Relaxed surfaces of LaRuGe (P4/nmm)

Miller indices refer to the conventional cell with roughly a = 4.3 Å, c = 7.0 Å. A slab's termination, or an adsorbate's site, needn't be the most stable one. Unless it was free, the lattice is the bulk crystal's, which may come from another functional.

A (001) slab (4 Ge, 4 La and 4 Ru atoms), relaxed in RPBE:
12
Lattice="4.3819 0 0 0 4.3819 0 0 0 27.2186" pbc="T T F"
La 3.286 3.286 7.904
Ge 1.095 1.095 8.714
Ru 3.286 1.095 10.027
Ru 1.095 3.286 10.027
Ge 3.286 3.286 11.343
La 1.095 1.095 12.255
La 3.286 3.286 14.963
Ge 1.095 1.095 15.875
Ru 3.286 1.095 17.192
Ru 1.095 3.286 17.192
Ge 3.286 3.286 18.505
La 1.095 1.095 19.314

A (001) slab with N added as an adsorbate (8 Ge, 8 La, 1 N and 8 Ru atoms), relaxed in RPBE with the first 16 atoms held:
25
Lattice="4.3819 4.3819 0 -4.3819 4.3819 0 0 0 27.2186" pbc="T T F"
La -1.095 3.286 6.654
La 3.286 3.286 6.654
Ge 1.095 1.095 7.464
Ge 1.095 5.477 7.464
Ru -1.095 1.095 8.777
Ru -3.286 3.286 8.777
Ru 1.095 3.286 8.777
Ru -1.095 5.477 8.777
Ge -1.095 3.286 10.093
Ge 3.286 3.286 10.093
La 1.095 1.095 11.005
La 1.095 5.477 11.005
La -1.095 3.286 13.713
La 3.286 3.286 13.713
Ge 1.095 1.095 14.625
Ge 1.095 5.477 14.625
Ru 1.024 3.286 15.836
Ru -1.11 5.466 15.913
Ru 3.272 5.488 15.913
Ru 1.083 7.668 15.927
Ge -1.084 7.668 17.097
Ge -1.135 3.286 17.214
La 1.286 1.308 18.283
La 1.286 5.265 18.283
N 2.375 3.286 18.824

A (001) slab with N added as an adsorbate (8 Ge, 8 La, 1 N and 8 Ru atoms), relaxed in RPBE with the first 16 atoms held:
25
Lattice="4.3819 4.3819 0 -4.3819 4.3819 0 0 0 27.2186" pbc="T T F"
La -1.095 3.286 6.654
La 3.286 3.286 6.654
Ge 1.095 1.095 7.464
Ge 1.095 5.477 7.464
Ru -1.095 1.095 8.777
Ru -3.286 3.286 8.777
Ru 1.095 3.286 8.777
Ru -1.095 5.477 8.777
Ge -1.095 3.286 10.093
Ge 3.286 3.286 10.093
La 1.095 1.095 11.005
La 1.095 5.477 11.005
La -1.095 3.286 13.713
La 3.286 3.286 13.713
Ge 1.095 1.095 14.625
Ge 1.095 5.477 14.625
Ru -1.093 1.102 15.922
Ru -3.28 3.289 15.922
Ru 1.043 3.272 15.871
Ru -1.11 5.425 15.871
Ge 3.295 3.295 17.094
Ge -1.121 3.261 17.237
La 1.054 5.436 18.135
La 1.314 1.314 18.383
N 2.867 2.867 18.882

A (001) slab (8 Ge, 8 La and 8 Ru atoms), relaxed in RPBE with the first 16 atoms held:
24
Lattice="4.3819 4.3819 0 -4.3819 4.3819 0 0 0 27.2186" pbc="T T F"
La -1.095 3.286 6.654
La 3.286 3.286 6.654
Ge 1.095 1.095 7.464
Ge 1.095 5.477 7.464
Ru -1.095 1.095 8.777
Ru -3.286 3.286 8.777
Ru 1.095 3.286 8.777
Ru -1.095 5.477 8.777
Ge -1.095 3.286 10.093
Ge 3.286 3.286 10.093
La 1.095 1.095 11.005
La 1.095 5.477 11.005
La -1.095 3.286 13.713
La 3.286 3.286 13.713
Ge 1.095 1.095 14.625
Ge 1.095 5.477 14.625
Ru -1.096 1.096 15.943
Ru -3.287 3.286 15.943
Ru 1.095 3.286 15.943
Ru -1.096 5.477 15.943
Ge -1.096 3.286 17.254
Ge 3.286 3.286 17.254
La 1.095 1.096 18.064
La 1.095 5.477 18.064
